Relaxed structures from a DFT study of gaseous WCl5(NHMe); name: pentachloro(methylamido)tungsten

They can include metastable forms and fragments. An ion may have rearranged or come apart. Learned potentials proposed many of the starting structures.

The neutral form of WCl5(NHMe) (1 C, 5 Cl, 4 H, 1 N and 1 W atoms, singlet), relaxed in ωB97X-D3(BJ):
12
pbc="F F F"
W -1.146 0.035 0.508
Cl -2.998 -0.432 1.8
Cl -2.375 0.515 -1.363
Cl -1.14 -2.235 0.064
Cl 0.394 -0.3 2.151
Cl -1.365 2.214 1.209
C 1.765 -0.095 -0.553
N 0.365 0.286 -0.661
H 1.836 -1.167 -0.348
H 2.237 0.444 0.27
H 2.288 0.129 -1.483
H 0.138 0.606 -1.593

The cation of WCl5(NHMe) (1 C, 5 Cl, 4 H, 1 N and 1 W atoms, charge +1, doublet), relaxed in ωB97X-D3(BJ):
12
pbc="F F F"
W 1.426 0.372 0.176
Cl 1.335 -0.187 2.357
Cl 0.905 0.849 -1.96
Cl 3.591 0.684 0.037
Cl 0.849 2.476 0.742
Cl 1.391 -1.816 -0.342
C -1.683 -0.609 -0.486
N -0.762 0.084 0.355
H -1.19 -1.028 -1.36
H -2.485 0.079 -0.787
H -2.165 -1.407 0.098
H -1.212 0.502 1.17

The anion of WCl5(NHMe) (1 C, 5 Cl, 4 H, 1 N and 1 W atoms, charge -1, doublet), relaxed in ωB97X-D3(BJ):
12
pbc="F F F"
W -1.09 0.098 0.538
Cl -3.024 -0.463 1.847
Cl -2.451 0.362 -1.371
Cl -0.865 -2.217 0.185
Cl 0.345 -0.046 2.391
Cl -1.427 2.352 1.067
C 1.73 -0.183 -0.616
N 0.392 0.366 -0.662
H 1.719 -1.226 -0.959
H 2.1 -0.174 0.409
H 2.411 0.392 -1.252
H 0.16 0.739 -1.575

The neutral form of WCl4(NHMe) (1 C, 4 Cl, 4 H, 1 N and 1 W atoms, doublet), relaxed in ωB97X-D3(BJ):
11
pbc="F F F"
W -0.56 0.49 1.17
Cl -2.77 0.918 0.975
Cl -1.02 -1.432 2.387
Cl -0.067 2.351 -0.107
Cl 0.999 1.1 2.688
C 0.698 -0.344 -1.489
N 0.108 -0.637 -0.181
H 1.603 0.254 -1.376
H 0.95 -1.283 -1.984
H -0.005 0.21 -2.111
H 0.064 -1.628 0.026

The cation of WCl4(NHMe) (1 C, 4 Cl, 4 H, 1 N and 1 W atoms, charge +1, singlet), relaxed in ωB97X-D3(BJ):
11
pbc="F F F"
W -0.558 0.466 1.187
Cl -2.704 1.003 1.118
Cl -0.995 -1.428 2.304
Cl -0.027 2.203 -0.112
Cl 0.844 1.145 2.761
C 0.701 -0.334 -1.52
N 0.121 -0.62 -0.193
H 1.597 0.275 -1.411
H 0.961 -1.283 -1.989
H -0.028 0.188 -2.14
H 0.088 -1.615 -0.004

The anion of WCl4(NHMe) (1 C, 4 Cl, 4 H, 1 N and 1 W atoms, charge -1, triplet), relaxed in ωB97X-D3(BJ):
11
pbc="F F F"
W -0.617 0.494 1.132
Cl -2.925 0.717 0.998
Cl -0.866 -1.511 2.457
Cl -0.355 2.472 -0.214
Cl 0.807 1.4 2.727
C 0.766 -0.382 -1.493
N 0.196 -0.631 -0.181
H 1.824 -0.673 -1.519
H 0.235 -0.954 -2.264
H 0.69 0.676 -1.731
H 0.246 -1.607 0.09
